Relaxed structures: F-43m BAs(111)A on P63/mmc WSe2(0001)

4 cells of BAs(111)A on 4 of WSe2(0001), with [10-1] along [11-20]; the film is strained by −2.4% and −2.4% in the plane and +0.6% along its normal. The learned potential PET-MAD placed the film on the substrate, for up to three pairs of terminations. DFT then relaxed up to 6 Å on each side of the interface, with the rest of the substrate held and the rest of the film rigid, and the same atoms of each slab alone.

The interface (32 As, 32 B, 32 Se and 16 W atoms), relaxed in r2SCAN+rVV10:
112
Lattice="6.5986 0 0 -3.2993 5.7146 0 0 0 60.48" pbc="T T F"
Se 1.656 0.946 7.221
Se 4.955 0.946 7.221
Se 0.006 3.803 7.221
Se 3.306 3.803 7.221
W 0.004 1.898 8.884
W 3.303 1.898 8.884
W -1.646 4.755 8.884
W 1.653 4.755 8.884
Se 1.653 0.945 10.545
Se 4.953 0.945 10.545
Se 0.004 3.803 10.545
Se 3.303 3.803 10.545
Se 0 1.905 13.861
Se 3.299 1.905 13.861
Se -1.65 4.762 13.861
Se 1.65 4.762 13.861
W 1.65 0.952 15.527
W 4.949 0.952 15.527
W 0 3.81 15.527
W 3.299 3.81 15.527
Se 0 1.905 17.193
Se 3.299 1.905 17.193
Se -1.65 4.762 17.193
Se 1.65 4.762 17.193
Se 1.65 0.952 20.402
Se 4.949 0.952 20.402
Se 0 3.81 20.402
Se 3.299 3.81 20.402
W 0 1.905 22.069
W 3.299 1.905 22.069
W -1.65 4.762 22.069
W 1.65 4.762 22.069
Se 1.65 0.952 23.735
Se 4.949 0.952 23.735
Se 0 3.81 23.735
Se 3.299 3.81 23.735
Se -0.003 5.71 26.967
Se 3.297 5.693 27.022
Se -1.649 2.858 27.1
Se 1.645 2.859 27.098
W 0.003 1.825 28.724
W 3.297 1.796 28.714
W -1.603 4.843 28.71
W 1.597 4.844 28.711
Se 1.662 2.866 30.32
Se 4.938 2.866 30.32
Se 3.299 5.679 30.375
Se -0.003 5.707 30.464
B 1.681 2.865 32.461
B 4.916 2.874 32.466
B 3.304 5.676 32.49
As 3.306 1.777 33.049
As 0.001 1.903 33.081
As -1.533 4.815 33.059
As 1.562 4.804 33.064
B 3.301 1.906 35.118
B -1.65 4.754 35.127
B 1.655 4.752 35.128
B 0.002 1.902 35.153
As 1.659 0.945 35.839
As 4.945 0.945 35.839
As 0.003 3.81 35.845
As 3.303 3.803 35.834
B 1.655 0.946 37.903
B 4.954 0.946 37.903
B 0.005 3.804 37.903
B 3.304 3.804 37.903
As -1.645 2.851 38.612
As 1.655 2.851 38.612
As -3.295 5.708 38.612
As 0.005 5.708 38.612
B -1.645 2.851 40.68
B 1.655 2.851 40.68
B -3.294 5.708 40.68
B 0.005 5.708 40.68
As 0.005 1.898 41.389
As 3.304 1.898 41.389
As -1.645 4.756 41.389
As 1.655 4.756 41.389
B 0.005 1.899 43.457
B 3.304 1.899 43.457
B -1.645 4.756 43.457
B 1.655 4.756 43.457
As 1.655 0.946 44.166
As 4.954 0.946 44.166
As 0.005 3.803 44.166
As 3.304 3.803 44.166
B 1.655 0.946 46.234
B 4.954 0.946 46.234
B 0.005 3.804 46.234
B 3.304 3.804 46.234
As -1.645 2.851 46.943
As 1.655 2.851 46.943
As -3.295 5.708 46.943
As 0.005 5.708 46.943
B 3.328 0.006 48.994
B 6.58 0.007 48.995
B 1.656 2.85 49.044
B 4.954 2.822 48.994
As -1.646 4.755 49.564
As -0.004 1.894 49.762
As 3.312 1.893 49.761
As 1.653 4.766 49.761
B -1.646 4.757 51.504
B -0.075 1.852 51.888
B 3.383 1.852 51.887
B 1.654 4.846 51.886
As 1.653 0.917 52.509
As -0.02 3.816 52.507
As 3.325 3.816 52.506
As 4.952 0.946 52.813
B -1.646 4.754 53.269

The strained slab of F-43m BAs(111)A alone (32 As and 32 B atoms), relaxed in r2SCAN+rVV10:
64
Lattice="6.5986 0 0 -3.2993 5.7146 0 0 0 33.6" pbc="T T F"
B 1.715 2.891 6.616
B 4.876 2.89 6.615
B 3.295 5.628 6.615
As 3.295 1.74 6.71
As -1.518 4.834 6.709
As 1.51 4.834 6.714
As -0.004 1.898 6.885
B 3.299 1.881 8.87
B -1.639 4.759 8.87
B 1.635 4.76 8.871
B -0.001 1.895 8.989
As 1.661 0.935 9.602
As 4.935 0.936 9.603
As -0.002 3.815 9.603
As 3.297 3.8 9.561
B 1.648 0.942 11.66
B 4.948 0.942 11.66
B -0.001 3.8 11.66
B 3.298 3.8 11.66
As 1.648 2.847 12.37
As 4.947 2.847 12.37
As -0.002 5.704 12.37
As 3.298 5.704 12.37
B 1.648 2.847 14.437
B 4.947 2.847 14.437
B -0.001 5.705 14.437
B 3.298 5.705 14.437
As -0.002 1.894 15.146
As 3.298 1.894 15.146
As -1.651 4.752 15.146
As 1.648 4.752 15.146
B -0.001 1.895 17.214
B 3.298 1.895 17.214
B -1.651 4.752 17.214
B 1.648 4.752 17.214
As 1.648 0.942 17.923
As 4.947 0.942 17.923
As -0.002 3.799 17.923
As 3.298 3.799 17.923
B 1.648 0.942 19.991
B 4.948 0.942 19.991
B -0.001 3.8 19.991
B 3.298 3.8 19.991
As 1.648 2.847 20.7
As 4.947 2.847 20.7
As -0.002 5.704 20.7
As 3.298 5.704 20.7
B 3.321 0.003 22.751
B 6.573 0.003 22.752
B 1.649 2.846 22.801
B 4.948 2.818 22.751
As -1.652 4.751 23.321
As -0.01 1.89 23.519
As 3.305 1.889 23.518
As 1.647 4.762 23.518
B -1.652 4.753 25.261
B -0.082 1.848 25.645
B 3.377 1.848 25.645
B 1.648 4.842 25.644
As 1.647 0.914 26.266
As -0.026 3.812 26.264
As 3.318 3.812 26.263
As 4.946 0.942 26.57
B -1.652 4.75 27.026

The interface (32 As, 32 B, 32 Se and 16 W atoms), relaxed in r2SCAN+rVV10:
112
Lattice="6.5986 0 0 -3.2993 5.7146 0 0 0 61.44" pbc="T T F"
Se 1.656 0.946 6.915
Se 4.955 0.946 6.915
Se 0.006 3.803 6.915
Se 3.306 3.803 6.915
W 0.004 1.898 8.578
W 3.303 1.898 8.578
W -1.646 4.755 8.578
W 1.653 4.755 8.578
Se 1.653 0.945 10.239
Se 4.953 0.945 10.239
Se 0.004 3.803 10.239
Se 3.303 3.803 10.239
Se 0 1.905 13.555
Se 3.299 1.905 13.555
Se -1.65 4.762 13.555
Se 1.65 4.762 13.555
W 1.65 0.952 15.221
W 4.949 0.952 15.221
W 0 3.81 15.221
W 3.299 3.81 15.221
Se 0 1.905 16.887
Se 3.299 1.905 16.887
Se -1.65 4.762 16.887
Se 1.65 4.762 16.887
Se 1.65 0.952 20.096
Se 4.949 0.952 20.096
Se 0 3.81 20.096
Se 3.299 3.81 20.096
W 0 1.905 21.763
W 3.299 1.905 21.763
W -1.65 4.762 21.763
W 1.65 4.762 21.763
Se 1.65 0.952 23.429
Se 4.949 0.952 23.429
Se 0 3.81 23.429
Se 3.299 3.81 23.429
Se 6.589 0.006 26.681
Se -1.649 2.87 26.663
Se 1.629 2.87 26.663
Se -0.01 5.709 26.663
W -0.01 1.913 28.342
W 3.289 1.912 28.299
W -1.658 4.767 28.341
W 1.638 4.767 28.341
Se 3.289 0.028 29.987
Se 6.589 0.006 30.014
Se 1.658 2.853 29.989
Se 4.921 2.853 29.988
As -0.019 3.831 32.576
B -0.021 2.137 34.062
B -1.488 4.68 34.061
B 1.447 4.681 34.062
B 3.278 1.929 34.411
As 1.598 0.958 34.607
As 4.959 0.958 34.606
As 3.279 3.869 34.606
As -0.02 3.833 35.171
B 1.625 0.974 36.807
B 4.933 0.974 36.806
B 3.279 3.839 36.806
B -0.021 3.834 37.114
As 6.578 0.024 37.528
As 3.279 0.057 37.588
As 1.658 2.865 37.588
As 4.9 2.865 37.588
B 3.279 0.025 39.647
B 6.578 0.025 39.647
B 1.629 2.882 39.647
B 4.928 2.882 39.647
As -0.021 1.929 40.356
As 3.279 1.929 40.356
As -1.67 4.786 40.356
As 1.629 4.786 40.356
B -0.021 1.929 42.423
B 3.279 1.929 42.423
B -1.67 4.787 42.423
B 1.629 4.787 42.423
As 1.629 0.977 43.133
As 4.928 0.977 43.133
As -0.021 3.834 43.133
As 3.278 3.834 43.133
B 1.629 0.977 45.2
B 4.928 0.977 45.2
B -0.021 3.834 45.2
B 3.279 3.834 45.2
As 3.279 0.024 45.91
As 6.578 0.024 45.91
As 1.629 2.881 45.91
As 4.928 2.881 45.91
B 3.279 0.025 47.977
B 6.578 0.025 47.977
B 1.629 2.882 47.977
B 4.928 2.882 47.977
As -0.021 1.929 48.687
As 3.279 1.929 48.687
As -1.67 4.786 48.687
As 1.629 4.786 48.687
B 1.63 4.787 50.64
B -0.016 1.925 50.795
B 3.273 1.926 50.795
B -1.669 4.792 50.794
As 4.926 0.937 51.475
As 1.627 0.976 51.511
As 0.014 3.855 51.473
As 3.243 3.856 51.473
B 4.926 0.127 53.363
B 0.717 4.258 53.361
B 2.541 4.26 53.359
B 1.628 0.972 53.552
As 0.013 0.046 54.57
As 3.238 0.043 54.574
As 1.629 2.835 54.566

The strained slab of F-43m BAs(111)A alone (32 As and 32 B atoms), relaxed in r2SCAN+rVV10:
64
Lattice="6.5986 0 0 -3.2993 5.7146 0 0 0 35.84" pbc="T T F"
As 3.278 3.836 6.893
B 3.277 2.154 8.412
B -1.866 4.677 8.413
B 1.823 4.676 8.413
B -0.022 1.931 8.781
As 1.662 0.959 8.966
As 4.894 0.959 8.965
As -0.021 3.874 8.965
As 3.278 3.835 9.53
B 1.633 0.975 11.165
B 4.923 0.975 11.165
B -0.021 3.84 11.165
B 3.278 3.834 11.474
As 3.278 0.024 11.888
As -0.021 0.056 11.948
As -1.643 2.866 11.948
As 1.601 2.866 11.948
B 3.279 0.022 14.006
B 6.578 0.022 14.006
B 1.629 2.88 14.006
B 4.928 2.88 14.006
As -0.021 1.927 14.715
As 3.279 1.927 14.715
As -1.67 4.784 14.715
As 1.629 4.784 14.715
B -0.021 1.927 16.783
B 3.279 1.927 16.783
B -1.67 4.785 16.783
B 1.629 4.785 16.783
As 1.629 0.974 17.492
As 4.928 0.974 17.492
As -0.021 3.832 17.492
As 3.279 3.832 17.492
B 1.629 0.975 19.559
B 4.928 0.975 19.559
B -0.021 3.832 19.559
B 3.279 3.832 19.559
As 3.279 0.022 20.269
As 6.578 0.022 20.269
As 1.629 2.879 20.269
As 4.928 2.879 20.269
B 3.279 0.022 22.336
B 6.578 0.022 22.336
B 1.629 2.88 22.336
B 4.928 2.88 22.336
As -0.021 1.927 23.046
As 3.279 1.927 23.046
As -1.67 4.784 23.046
As 1.629 4.784 23.046
B 1.63 4.784 24.999
B -0.016 1.923 25.154
B 3.273 1.923 25.154
B -1.669 4.79 25.153
As 4.926 0.934 25.835
As 0.014 3.853 25.832
As 3.243 3.853 25.832
As 1.627 0.974 25.871
B 4.926 0.124 27.723
B 0.717 4.256 27.721
B 2.541 4.258 27.718
B 1.628 0.969 27.911
As 0.013 0.044 28.929
As 3.238 0.04 28.933
As 1.629 2.833 28.926
